Relaxed structures: P4/mbm Ta3B2(110) on Pnma NdGaO3(100)

3 cells of Ta3B2(110) on 2 of NdGaO3(100), with [001] along [01-1]; the film is strained by +1.7% and −4.2% in the plane and +0.7% along its normal. The learned potential PET-MAD placed the film on the substrate, for up to three pairs of terminations. DFT then relaxed up to 6 Å on each side of the interface, with the rest of the substrate held and the rest of the film rigid, and the same atoms of each slab alone.

The interface (36 B, 28 Ga, 28 Nd, 84 O and 54 Ta atoms), relaxed in r2SCAN+rVV10:
230
Lattice="5.4229 7.7085 0 -5.4229 7.7085 0 0 0 46.08" pbc="T T F"
O -1.731 3.769 6.799
O -1.728 7.793 6.798
O 3.695 7.793 6.798
O -1.731 11.477 6.799
O 0.37 1.927 7.629
Nd -2.615 5.783 7.586
Nd 2.808 5.783 7.586
O 0.37 9.636 7.629
Ga -0.155 3.779 7.845
O -0.13 5.778 7.754
Ga -0.154 7.784 7.846
Ga 5.269 7.785 7.846
Ga -0.155 11.487 7.845
O -0.13 13.486 7.754
Nd -2.678 9.637 7.895
Nd 2.745 9.637 7.895
O 1.51 4.078 8.912
O -3.914 7.485 8.909
O 1.508 7.485 8.909
O 1.51 11.787 8.912
O -1.151 3.616 9.471
O -1.15 7.943 9.472
O 4.273 7.943 9.472
O -1.151 11.324 9.471
Nd 0.085 5.78 10.31
Nd 0.085 13.489 10.31
O -3.076 9.635 10.489
O 2.347 9.635 10.489
Ga 2.687 3.83 10.56
O -2.396 5.782 10.556
O 3.027 5.782 10.556
Ga -2.735 7.733 10.56
Ga 2.688 7.733 10.56
Ga 2.687 11.539 10.56
Nd -0.041 1.927 10.798
Nd -0.041 9.636 10.798
O 1.156 4.145 11.761
O -4.266 7.415 11.761
O 1.156 7.415 11.761
O 1.156 11.854 11.761
O -1.566 3.524 12.193
O -1.566 8.038 12.193
O 3.857 8.038 12.193
O -1.566 11.233 12.193
Nd -2.768 5.781 13.11
Nd 2.655 5.781 13.11
O 0.434 1.927 13.259
O 0.434 9.636 13.259
Ga 0 0 13.353
Ga 0 3.854 13.353
O -0.434 5.781 13.448
Ga 0 7.708 13.353
Ga 0 11.563 13.353
O -0.434 13.49 13.448
Nd -2.655 9.636 13.597
Nd 2.768 9.636 13.597
O 1.566 4.184 14.513
O -3.857 7.379 14.513
O 1.566 7.379 14.513
O 1.566 11.893 14.513
O -1.146 3.524 14.945
O -1.146 8.038 14.945
O 4.277 8.038 14.945
O -1.146 11.233 14.945
Nd 0.056 5.781 15.861
Nd 0.056 13.49 15.861
O -3.145 9.636 16.01
O 2.278 9.636 16.01
Ga -2.711 3.854 16.105
Ga 2.711 3.854 16.105
Ga -2.711 7.708 16.105
Ga 2.711 7.708 16.105
O -2.278 5.781 16.199
O 3.145 5.781 16.199
Nd -0.056 1.927 16.348
Nd -0.056 9.636 16.348
O 1.146 4.184 17.264
O -4.277 7.379 17.264
O 1.146 7.379 17.264
O 1.146 11.893 17.264
O -1.566 3.524 17.696
O -1.566 8.038 17.696
O 3.857 8.038 17.696
O -1.566 11.233 17.696
Nd -2.768 5.781 18.612
Nd 2.655 5.781 18.612
O 0.434 1.927 18.761
O 0.434 9.636 18.761
Ga 0 0 18.856
Ga 0 3.854 18.856
Ga 0 7.708 18.856
Ga 0 11.563 18.856
O -0.434 5.781 18.95
O -0.434 13.49 18.95
Nd -2.655 9.636 19.099
Nd 2.768 9.636 19.099
O 1.566 4.184 20.016
O -3.857 7.379 20.016
O 1.566 7.379 20.016
O 1.566 11.893 20.016
O -1.142 3.462 20.409
O -1.181 8.034 20.386
O -1.155 11.232 20.429
O 4.29 8.075 20.547
Nd 0.074 5.747 21.359
Nd 0.118 13.588 21.435
Ga -2.678 3.879 21.518
O -2.306 5.764 21.532
Ga -2.714 7.665 21.539
Ga 2.735 3.915 21.607
O -3.073 9.614 21.601
O 2.256 9.666 21.611
Ga 2.723 7.666 21.667
O 3.249 5.809 21.789
Nd -0.094 9.571 21.762
Nd -0.088 2.014 22.065
O 1.185 4.147 22.699
O 1.173 7.304 22.732
O -4.112 7.449 22.843
O 1.108 12.098 23.046
O -1.597 3.709 23.082
O -1.402 7.752 23.128
O -1.579 11.242 23.18
O 3.866 8.122 23.428
Nd -2.557 5.758 23.976
O 0.339 9.687 24.028
Nd -2.88 9.385 24.147
Nd 2.306 5.719 24.187
Nd 2.551 9.853 24.226
Ga -0.227 11.578 24.455
O 0.233 1.936 24.551
Ga -0.16 8.029 24.759
O -0.922 13.784 25.196
O -0.053 5.258 25.28
Ga 4.688 8.014 25.291
O 2.314 3.656 25.447
O 1.696 7.736 25.37
Ga 0.384 3.357 25.8
O -3.185 7.369 25.761
O 2.325 11.772 25.774
Ta -1.521 8.232 27.04
Ta 0.458 10.857 26.965
Ta -3.223 5.702 27.122
Ta -0.622 13.419 27.149
Ta -0.394 5.645 27.204
Ta 1.379 8.182 27.278
Ta -2.413 10.892 27.265
Ta -4.171 8.296 27.499
Ta 3.148 10.811 27.521
Ta 4.022 8.265 28.233
Ta 2.203 5.691 28.332
Ta 0.368 3.121 28.381
B -0.517 9.556 28.706
B -2.332 6.979 28.815
B 1.3 12.092 28.781
B 0.288 1.243 29.742
B -1.34 2.387 29.747
B 2.118 3.831 29.718
Ta -1.948 4.78 29.712
B 0.477 5.004 29.735
B 3.91 6.407 29.707
Ta -4.516 6.596 29.696
Ta -0.143 7.36 29.685
B 2.303 7.554 29.694
Ta -2.708 9.181 29.712
Ta 1.676 9.911 29.705
Ta -0.881 11.731 29.673
B -0.518 9.548 30.649
B -2.336 6.985 30.673
B 1.295 12.103 30.662
Ta 0.388 3.119 31.309
Ta 2.198 5.693 31.293
Ta 4 8.253 31.292
Ta -0.518 5.695 31.908
Ta -4.13 8.254 31.914
Ta 1.283 8.259 31.901
Ta -2.314 10.831 31.902
Ta 3.091 10.827 31.915
Ta -0.512 13.392 31.9
Ta -3.228 5.69 32.554
Ta -1.421 8.259 32.554
Ta 0.387 10.829 32.554
B -0.517 1.834 33.162
B 1.291 4.404 33.162
B 3.099 6.973 33.162
Ta -0.898 4.03 34.117
B -1.54 6.42 34.116
Ta 0.909 6.6 34.117
B -3.11 7.529 34.117
B 0.268 8.989 34.116
Ta 2.717 9.169 34.117
Ta -3.751 9.917 34.117
B -1.302 10.098 34.117
B 2.076 11.559 34.116
Ta -1.943 12.486 34.117
B 0.506 12.668 34.117
Ta -0.136 15.056 34.117
B -0.517 1.835 35.071
B 1.29 4.405 35.071
B 3.098 6.974 35.071
Ta -3.228 5.69 35.664
Ta -1.42 8.26 35.664
Ta 0.387 10.829 35.664
Ta -0.533 5.701 36.313
Ta -4.116 8.248 36.315
Ta 1.275 8.271 36.313
Ta -2.308 10.818 36.315
Ta 3.082 10.84 36.313
Ta -0.5 13.387 36.315
Ta 0.386 3.119 37
Ta 2.193 5.689 37
Ta 4.001 8.258 37
B -2.324 6.973 37.462
B -0.516 9.542 37.462
B 1.292 12.112 37.462
B 0.282 1.268 38.369
B -1.318 2.401 38.368
B 2.089 3.838 38.369
B 0.49 4.97 38.368
B 3.897 6.407 38.369
B 2.297 7.54 38.368
Ta -1.956 4.789 38.562
Ta -4.501 6.589 38.564
Ta -0.148 7.358 38.562
Ta -2.694 9.159 38.564
Ta 1.66 9.928 38.562
Ta -0.886 11.728 38.564
B -2.321 6.975 39.193
B -0.513 9.544 39.193
B 1.294 12.114 39.193

The strained slab of P4/mbm Ta3B2(110) alone (36 B and 54 Ta atoms), relaxed in r2SCAN+rVV10:
90
Lattice="5.4229 7.7085 0 -5.4229 7.7085 0 0 0 25.6" pbc="T T F"
Ta -3.226 5.675 6.715
Ta -1.419 8.244 6.715
Ta 0.389 10.813 6.715
Ta -0.543 5.692 7.123
Ta -4.102 8.227 7.123
Ta 1.265 8.261 7.123
Ta -2.294 10.796 7.123
Ta 3.072 10.831 7.123
Ta -0.487 13.366 7.123
Ta 0.389 3.105 7.935
Ta 2.197 5.674 7.935
Ta 4.005 8.244 7.935
B -2.322 6.959 8.45
B -0.515 9.529 8.45
B 1.293 12.098 8.45
B 0.292 1.245 9.375
B -1.321 2.395 9.375
B 2.1 3.814 9.375
Ta -1.941 4.76 9.389
B 0.487 4.965 9.375
B 3.907 6.384 9.375
Ta -4.511 6.589 9.389
Ta -0.134 7.329 9.389
B 2.294 7.534 9.375
Ta -2.703 9.158 9.389
Ta 1.674 9.899 9.389
Ta -0.896 11.728 9.389
B -2.322 6.959 10.356
B -0.514 9.529 10.356
B 1.293 12.098 10.356
Ta 0.389 3.105 10.955
Ta 2.197 5.674 10.955
Ta 4.005 8.244 10.955
Ta -0.515 5.673 11.588
Ta -4.129 8.245 11.589
Ta 1.292 8.242 11.588
Ta -2.321 10.815 11.589
Ta 3.1 10.812 11.588
Ta -0.514 13.384 11.589
Ta -3.226 5.675 12.233
Ta -1.418 8.244 12.233
Ta 0.389 10.814 12.233
B -0.514 1.82 12.841
B 1.294 4.389 12.841
B 3.101 6.959 12.841
Ta -0.896 4.015 13.795
B -1.537 6.405 13.795
Ta 0.912 6.585 13.795
B -3.107 7.514 13.796
B 0.27 8.975 13.795
Ta 2.72 9.155 13.795
Ta -3.749 9.902 13.796
B -1.3 10.084 13.796
B 2.078 11.544 13.795
Ta -1.941 12.472 13.796
B 0.508 12.653 13.796
Ta -0.133 15.041 13.796
B -0.515 1.82 14.749
B 1.293 4.39 14.749
B 3.101 6.959 14.749
Ta -3.226 5.675 15.343
Ta -1.418 8.245 15.343
Ta 0.39 10.814 15.343
Ta -0.53 5.686 15.991
Ta -4.113 8.233 15.993
Ta 1.277 8.256 15.991
Ta -2.305 10.803 15.993
Ta 3.085 10.825 15.991
Ta -0.498 13.372 15.993
Ta 0.388 3.104 16.678
Ta 2.196 5.674 16.678
Ta 4.003 8.243 16.678
B -2.321 6.958 17.14
B -0.514 9.527 17.14
B 1.294 12.097 17.14
B 0.284 1.253 18.047
B -1.315 2.386 18.046
B 2.092 3.823 18.047
B 0.492 4.955 18.046
B 3.9 6.392 18.047
B 2.3 7.525 18.046
Ta -1.953 4.774 18.24
Ta -4.499 6.574 18.243
Ta -0.146 7.343 18.24
Ta -2.691 9.144 18.243
Ta 1.662 9.913 18.24
Ta -0.884 11.713 18.243
B -2.318 6.96 18.871
B -0.511 9.529 18.871
B 1.297 12.099 18.871

The interface (36 B, 28 Ga, 28 Nd, 84 O and 54 Ta atoms), relaxed in r2SCAN+rVV10:
230
Lattice="5.4229 7.7085 0 -5.4229 7.7085 0 0 0 46.08" pbc="T T F"
O 1.984 3.812 6.786
O 1.984 11.521 6.786
O -1.726 7.715 6.867
O 3.697 7.715 6.867
O -0.19 5.607 7.739
O -0.19 13.316 7.739
O 0.142 1.932 7.767
Ga 0.359 3.797 7.783
Nd -2.604 5.686 7.828
Nd 2.819 5.686 7.828
O 0.142 9.641 7.767
Ga 0.359 11.505 7.783
Ga -0.175 7.719 7.886
Ga 5.248 7.719 7.886
Nd -2.664 9.574 7.931
Nd 2.759 9.574 7.931
O -3.955 7.464 8.846
O 1.468 7.464 8.846
O -1.38 3.631 9.282
O -1.38 11.339 9.282
O 1.304 4.028 9.38
O 1.304 11.736 9.38
O -1.155 7.871 9.543
O 4.267 7.871 9.543
Nd 0.033 5.751 10.441
Nd 0.033 13.459 10.441
O -3.084 9.58 10.538
O 2.339 9.58 10.538
O -2.424 5.784 10.64
O 2.999 5.784 10.64
Nd -0.045 1.989 10.747
Ga -2.712 7.723 10.682
Ga 2.711 7.723 10.682
Nd -0.045 9.697 10.747
Ga -2.732 11.505 10.664
Ga 2.691 11.505 10.664
O -4.287 7.416 11.8
O 1.136 7.416 11.8
O 1.176 4.145 11.921
O 1.176 11.854 11.921
O -1.566 3.524 12.258
O -1.566 8.038 12.258
O 3.857 8.038 12.258
O -1.566 11.233 12.258
Nd -2.768 5.781 13.174
Nd 2.655 5.781 13.174
O 0.434 1.927 13.323
O 0.434 9.636 13.323
Ga 0 0 13.418
Ga 0 3.854 13.418
Ga 0 7.708 13.418
Ga 0 11.563 13.418
O -0.434 5.781 13.512
O -0.434 13.49 13.512
Nd -2.655 9.636 13.662
Nd 2.768 9.636 13.662
O 1.566 4.184 14.578
O -3.857 7.379 14.578
O 1.566 7.379 14.578
O 1.566 11.893 14.578
O -1.146 3.524 15.009
O -1.146 8.038 15.009
O 4.277 8.038 15.009
O -1.146 11.233 15.009
Nd 0.056 5.781 15.925
Nd 0.056 13.49 15.925
O -3.145 9.636 16.075
O 2.278 9.636 16.075
Ga -2.711 3.854 16.169
Ga 2.711 3.854 16.169
Ga -2.711 7.708 16.169
Ga 2.711 7.708 16.169
O -2.278 5.781 16.264
O 3.145 5.781 16.264
Nd -0.056 1.927 16.413
Nd -0.056 9.636 16.413
O 1.146 4.184 17.329
O -4.277 7.379 17.329
O 1.146 7.379 17.329
O 1.146 11.893 17.329
O -1.566 3.524 17.76
O -1.566 8.038 17.76
O 3.857 8.038 17.76
O -1.566 11.233 17.76
Nd -2.768 5.781 18.677
Nd 2.655 5.781 18.677
O 0.434 1.927 18.826
O 0.434 9.636 18.826
Ga 0 0 18.92
Ga 0 3.854 18.92
Ga 0 7.708 18.92
Ga 0 11.563 18.92
O -0.434 5.781 19.015
O -0.434 13.49 19.015
Nd -2.655 9.636 19.164
Nd 2.768 9.636 19.164
O 1.566 4.184 20.08
O -3.857 7.379 20.08
O 1.566 7.379 20.08
O 1.566 11.893 20.08
O -1.134 8.043 20.532
O 4.294 8.072 20.509
O -1.14 11.205 20.48
O -1.123 3.551 20.568
Nd 0.045 5.789 21.412
O -3.218 9.677 21.549
Nd 0.117 13.501 21.505
Ga -2.728 7.709 21.648
Ga 2.72 7.674 21.607
O 2.358 9.619 21.642
Ga -2.7 11.552 21.611
Ga -2.709 3.892 21.653
O 3.174 5.765 21.653
O -2.332 5.793 21.788
Nd -0.11 1.922 22.041
Nd -0.11 9.72 22.045
O 1.216 7.383 22.823
O -4.259 7.629 22.8
O 1.229 11.683 22.824
O 1.114 4.176 23.015
O -1.638 8.017 23.246
O 3.869 8.012 23.229
O -1.672 11.187 23.177
O -1.606 3.714 23.466
Nd 3 5.652 24.049
O -0.145 13.54 24.111
Nd -3.231 5.683 24.196
Ga -0.174 7.234 24.254
Nd -2.979 9.605 24.329
Nd 2.577 9.586 24.261
O 0.255 9.217 24.446
Ga -0.145 4.534 24.508
O 0.115 2.031 24.752
Ga 5.115 7.615 24.809
O -3.807 7.525 25.524
O 1.867 6.978 25.791
O -2.29 11.928 25.945
Ga -0.157 10.113 25.996
O -2.806 4.586 26.407
O -0.987 7.137 26.467
Ta -0.038 2.558 26.787
Ta 1.737 5.247 27.111
Ta 3.529 7.763 27.061
Ta -4.512 7.76 27.319
Ta -0.983 5.233 27.396
Ta -0.961 12.891 27.427
Ta 0.81 7.799 27.49
Ta -2.737 10.435 27.492
Ta 2.63 10.394 27.476
Ta -1.86 7.859 28.227
Ta 1.73 12.945 28.254
Ta -0.066 10.397 28.416
B -0.97 1.4 28.745
B 0.8 3.922 28.758
B 2.618 6.546 28.818
Ta 1.192 1.77 29.713
Ta -1.37 3.581 29.705
Ta 2.989 4.344 29.724
B -2.003 5.986 29.68
Ta 0.433 6.152 29.729
Ta 4.812 6.912 29.716
B -3.597 7.116 29.692
B -0.184 8.509 29.741
Ta 2.255 8.733 29.738
B 0.017 12.293 29.745
B -1.818 9.674 29.76
B 1.644 11.126 29.755
B -0.982 1.395 30.678
B 0.81 3.96 30.685
B 2.626 6.535 30.696
Ta -3.697 5.262 31.299
Ta -1.896 7.817 31.298
Ta -0.087 10.394 31.327
Ta -0.991 5.25 31.925
Ta -4.607 7.823 31.927
Ta 0.819 7.821 31.936
Ta -2.805 10.389 31.933
Ta 2.637 10.394 31.932
Ta -0.99 12.964 31.93
Ta -0.085 2.683 32.575
Ta 1.722 5.253 32.575
Ta 3.53 7.822 32.575
B -2.796 6.537 33.183
B -0.989 9.106 33.183
B 0.819 11.676 33.183
B -0.204 0.844 34.137
B 1.603 3.414 34.137
Ta -2.415 4.341 34.138
B 0.034 4.523 34.138
B 3.411 5.983 34.137
Ta -0.608 6.911 34.138
B 1.841 7.092 34.138
Ta -3.178 8.733 34.137
Ta 1.2 9.48 34.138
B 3.649 9.662 34.138
Ta -1.37 11.302 34.137
Ta 0.437 13.872 34.137
B -2.797 6.538 35.091
B -0.989 9.107 35.091
B 0.818 11.677 35.091
Ta -0.085 2.684 35.685
Ta 1.723 5.254 35.685
Ta 3.53 7.823 35.685
Ta -0.972 5.242 36.336
Ta -4.62 7.834 36.334
Ta 0.835 7.811 36.336
Ta -2.813 10.404 36.334
Ta 2.643 10.381 36.336
Ta -1.005 12.973 36.334
Ta -1.894 7.821 37.02
Ta -0.086 10.391 37.02
Ta 1.721 12.96 37.02
B 0.819 3.967 37.483
B 2.627 6.536 37.483
B 4.435 9.105 37.483
B -1.998 5.97 38.39
B -3.598 7.103 38.389
B -0.19 8.54 38.39
B -1.79 9.672 38.389
B 1.617 11.109 38.39
B 0.018 12.242 38.389
Ta 1.187 1.783 38.583
Ta -1.358 3.583 38.585
Ta 2.995 4.352 38.583
Ta 0.45 6.152 38.585
Ta 4.803 6.921 38.583
Ta 2.257 8.722 38.585
B 0.822 3.968 39.214
B 2.63 6.538 39.214
B 4.438 9.107 39.214

The interface (36 B, 28 Ga, 28 Nd, 84 O and 54 Ta atoms), relaxed in r2SCAN+rVV10:
230
Lattice="5.4229 7.7085 0 -5.4229 7.7085 0 0 0 46.08" pbc="T T F"
O 1.984 3.812 6.962
O -1.726 7.715 7.042
O 3.697 7.715 7.042
O 1.984 11.521 6.962
O 0.142 1.932 7.943
O -0.19 5.607 7.914
O 0.142 9.641 7.943
O -0.19 13.316 7.914
Ga 0.359 3.797 7.958
Nd -2.604 5.686 8.004
Nd 2.819 5.686 8.004
Ga 0.359 11.505 7.958
Ga -0.175 7.719 8.062
Ga 5.248 7.719 8.062
Nd -2.664 9.574 8.107
Nd 2.759 9.574 8.107
O -3.955 7.464 9.022
O 1.468 7.464 9.022
O -1.38 3.631 9.458
O -1.38 11.339 9.458
O 1.304 4.028 9.556
O 1.304 11.736 9.556
O -1.155 7.871 9.719
O 4.267 7.871 9.719
Nd 0.033 5.751 10.617
Nd 0.033 13.459 10.617
O -3.084 9.58 10.714
O 2.339 9.58 10.714
O -2.424 5.784 10.816
O 2.999 5.784 10.816
Ga -2.732 11.505 10.84
Ga 2.691 11.505 10.84
Nd -0.045 1.989 10.923
Ga -2.712 7.723 10.858
Ga 2.711 7.723 10.858
Nd -0.045 9.697 10.923
O -4.287 7.416 11.976
O 1.136 7.416 11.976
O 1.176 4.145 12.097
O 1.176 11.854 12.097
O -1.566 3.524 12.434
O -1.566 8.038 12.434
O 3.857 8.038 12.434
O -1.566 11.233 12.434
Nd -2.768 5.781 13.35
Nd 2.655 5.781 13.35
O 0.434 1.927 13.499
O 0.434 9.636 13.499
Ga 0 0 13.594
Ga 0 3.854 13.594
Ga 0 7.708 13.594
Ga 0 11.563 13.594
O -0.434 5.781 13.688
O -0.434 13.49 13.688
Nd -2.655 9.636 13.838
Nd 2.768 9.636 13.838
O 1.566 4.184 14.754
O -3.857 7.379 14.754
O 1.566 7.379 14.754
O 1.566 11.893 14.754
O -1.146 3.524 15.185
O -1.146 8.038 15.185
O 4.277 8.038 15.185
O -1.146 11.233 15.185
Nd 0.056 5.781 16.101
Nd 0.056 13.49 16.101
Ga -2.711 3.854 16.345
Ga 2.711 3.854 16.345
Ga -2.711 7.708 16.345
Ga 2.711 7.708 16.345
O -3.145 9.636 16.25
O 2.278 9.636 16.25
O -2.278 5.781 16.44
O 3.145 5.781 16.44
Nd -0.056 1.927 16.589
Nd -0.056 9.636 16.589
O 1.146 4.184 17.505
O -4.277 7.379 17.505
O 1.146 7.379 17.505
O 1.146 11.893 17.505
O -1.566 3.524 17.936
O -1.566 8.038 17.936
O 3.857 8.038 17.936
O -1.566 11.233 17.936
Nd -2.768 5.781 18.852
Nd 2.655 5.781 18.852
O 0.434 1.927 19.002
O 0.434 9.636 19.002
Ga 0 0 19.096
Ga 0 3.854 19.096
Ga 0 7.708 19.096
Ga 0 11.563 19.096
O -0.434 5.781 19.191
O -0.434 13.49 19.191
Nd -2.655 9.636 19.34
Nd 2.768 9.636 19.34
O 1.566 4.184 20.256
O -3.857 7.379 20.256
O 1.566 7.379 20.256
O 1.566 11.893 20.256
O -1.152 3.527 20.59
O -1.147 11.261 20.625
O -1.129 7.992 20.719
O 4.281 7.989 20.694
Nd 0.081 5.794 21.647
O -3.062 9.651 21.693
O 2.317 9.655 21.702
Nd 0.068 13.498 21.693
Ga -2.655 3.865 21.801
Ga -2.716 7.728 21.846
Ga 2.714 7.738 21.821
O -2.311 5.797 21.947
O 3.055 5.796 21.947
Ga -2.652 11.55 21.858
Nd 0.001 1.875 21.987
Nd -0.065 9.661 22.029
O -4.301 7.615 22.939
O 1.108 7.648 22.898
O -1.313 3.412 23.125
O 1.378 3.92 23.313
O -1.364 11.137 23.265
O 1.378 11.663 23.258
O 3.902 8.131 23.492
O -1.585 8.082 23.558
O -0.332 13.504 24.09
O -0.246 5.828 24.257
Nd 2.687 5.826 24.345
Nd -2.738 5.886 24.367
Ga -0.185 3.949 24.549
Ga 0.039 7.702 24.54
Nd 2.564 9.797 24.517
Ga -0.073 15.299 24.734
Nd -2.788 9.751 24.846
Ga -0.165 11.7 24.754
O 0.074 9.653 25.062
O 0.206 2.201 25.237
O 1.656 7.508 25.444
O -1.821 4.127 25.479
O -3.72 7.577 25.51
O -1.978 11.81 25.643
B 4.435 7.14 26.706
B 0.871 12.274 26.679
B 2.693 9.692 26.992
Ta -0.562 1.629 27.305
Ta -2.393 4.193 27.398
Ta -4.173 6.742 27.391
Ta 2.273 7.52 27.369
Ta 0.517 10.06 27.393
Ta -1.33 12.666 27.405
B -1.726 6.581 27.639
B 0.146 4.061 27.741
B 1.595 5.115 27.688
B -0.216 7.677 27.709
B -2.027 10.195 27.746
B -3.478 9.214 27.753
B 4.481 7.159 28.476
B 0.846 12.247 28.468
B 2.653 9.705 28.652
Ta 1.772 3.306 29.108
Ta -0.058 5.864 29.079
Ta -1.86 8.392 29.084
Ta -0.954 3.273 29.706
Ta -2.784 5.842 29.731
Ta 2.685 5.872 29.72
Ta -4.586 8.418 29.684
Ta 0.862 8.43 29.729
Ta -0.935 10.998 29.688
Ta -0.049 13.563 30.315
Ta 3.574 8.422 30.357
Ta 1.757 10.995 30.358
B 0.854 4.576 30.991
B -0.955 7.136 30.991
B -2.757 9.704 30.99
Ta 0.48 2.373 31.91
Ta -1.334 4.941 31.916
B 3.689 6.576 31.921
Ta 1.24 6.768 31.915
Ta -3.14 7.513 31.913
B 5.271 7.699 31.919
B 1.877 9.147 31.927
Ta -0.575 9.337 31.913
B 3.455 10.276 31.925
B 0.059 11.719 31.92
Ta -2.38 11.905 31.91
B 1.636 12.84 31.922
B 0.856 4.57 32.877
B -0.952 7.139 32.877
B -2.759 9.709 32.877
Ta 3.568 8.424 33.484
Ta 1.76 10.994 33.484
Ta -0.047 13.563 33.484
Ta -0.952 3.286 34.119
Ta -2.76 5.855 34.119
Ta 2.664 5.854 34.118
Ta -4.567 8.425 34.119
Ta 0.857 8.424 34.118
Ta -0.951 10.993 34.118
Ta 1.76 3.285 34.726
Ta -0.047 5.854 34.726
Ta -1.855 8.424 34.726
B 4.472 7.137 35.349
B 2.664 9.707 35.349
B 0.857 12.277 35.349
Ta -0.567 1.629 36.307
B 0.06 4.003 36.315
Ta -2.375 4.199 36.307
B 1.654 5.134 36.315
B -1.748 6.572 36.315
Ta -4.183 6.768 36.307
Ta 2.279 7.507 36.307
B -0.154 7.704 36.315
B -3.556 9.141 36.315
Ta 0.471 10.077 36.307
B -1.961 10.273 36.315
Ta -1.337 12.646 36.307
B 4.471 7.139 37.255
B 2.663 9.708 37.255
B 0.856 12.278 37.255
Ta 1.759 3.284 37.776
Ta -0.049 5.854 37.776
Ta -1.856 8.423 37.776
Ta -0.953 3.281 38.596
Ta -2.76 5.851 38.596
Ta 2.667 5.857 38.594
Ta -4.568 8.42 38.596
Ta 0.859 8.426 38.594
Ta -0.948 10.996 38.594
Ta 3.569 8.426 38.989
Ta 1.761 10.996 38.989
Ta -0.046 13.565 38.989

The strained slab of P4/mbm Ta3B2(110) alone (36 B and 54 Ta atoms), relaxed in r2SCAN+rVV10:
90
Lattice="5.4229 7.7085 0 -5.4229 7.7085 0 0 0 25.6" pbc="T T F"
B 4.462 7.146 6.693
B 2.654 9.715 6.693
B 0.846 12.285 6.693
Ta -0.603 1.618 7.36
Ta -2.41 4.187 7.36
Ta -4.218 6.757 7.36
Ta 2.295 7.535 7.36
Ta 0.488 10.104 7.36
Ta -1.32 12.674 7.36
B 0.048 4.008 7.522
B 1.645 5.145 7.522
B -1.76 6.578 7.522
B -0.163 7.714 7.522
B -3.567 9.147 7.522
B -1.97 10.284 7.522
B 4.462 7.146 8.456
B 2.654 9.715 8.456
B 0.846 12.285 8.456
Ta 1.75 3.292 8.887
Ta -0.058 5.861 8.887
Ta -1.865 8.431 8.887
Ta -0.969 3.287 9.604
Ta -2.777 5.857 9.604
Ta 2.661 5.866 9.605
Ta -4.584 8.426 9.604
Ta 0.854 8.435 9.605
Ta -0.954 11.005 9.605
Ta 3.558 8.431 10.238
Ta 1.75 11 10.238
Ta -0.058 13.57 10.238
B 0.846 4.576 10.839
B -0.962 7.146 10.839
B -2.769 9.715 10.839
Ta 0.474 2.385 11.793
Ta -1.334 4.954 11.793
B 3.669 6.582 11.807
Ta 1.219 6.768 11.793
Ta -3.142 7.524 11.793
B 5.254 7.71 11.807
B 1.862 9.151 11.807
Ta -0.589 9.338 11.793
B 3.446 10.28 11.807
B 0.054 11.721 11.807
Ta -2.396 11.907 11.793
B 1.639 12.849 11.807
B 0.846 4.576 12.757
B -0.962 7.146 12.757
B -2.769 9.715 12.757
Ta 3.558 8.431 13.364
Ta 1.75 11 13.364
Ta -0.057 13.57 13.364
Ta -0.962 3.292 13.999
Ta -2.77 5.862 13.999
Ta 2.654 5.861 13.998
Ta -4.577 8.431 13.999
Ta 0.847 8.43 13.998
Ta -0.961 11 13.998
Ta 1.75 3.291 14.606
Ta -0.057 5.861 14.606
Ta -1.865 8.43 14.606
B 4.462 7.144 15.228
B 2.655 9.713 15.228
B 0.847 12.283 15.228
Ta -0.577 1.636 16.187
B 0.05 4.009 16.195
Ta -2.385 4.205 16.187
B 1.644 5.14 16.195
B -1.758 6.578 16.195
Ta -4.192 6.775 16.187
Ta 2.269 7.514 16.187
B -0.164 7.71 16.195
B -3.566 9.148 16.195
Ta 0.461 10.083 16.187
B -1.971 10.279 16.195
Ta -1.347 12.653 16.187
B 4.461 7.145 17.135
B 2.653 9.715 17.135
B 0.846 12.284 17.135
Ta 1.749 3.291 17.656
Ta -0.058 5.86 17.656
Ta -1.866 8.43 17.656
Ta -0.962 3.288 18.476
Ta -2.77 5.857 18.476
Ta 2.657 5.863 18.474
Ta -4.578 8.427 18.476
Ta 0.849 8.433 18.474
Ta -0.958 11.002 18.474
Ta 3.559 8.433 18.869
Ta 1.751 11.002 18.869
Ta -0.056 13.572 18.869
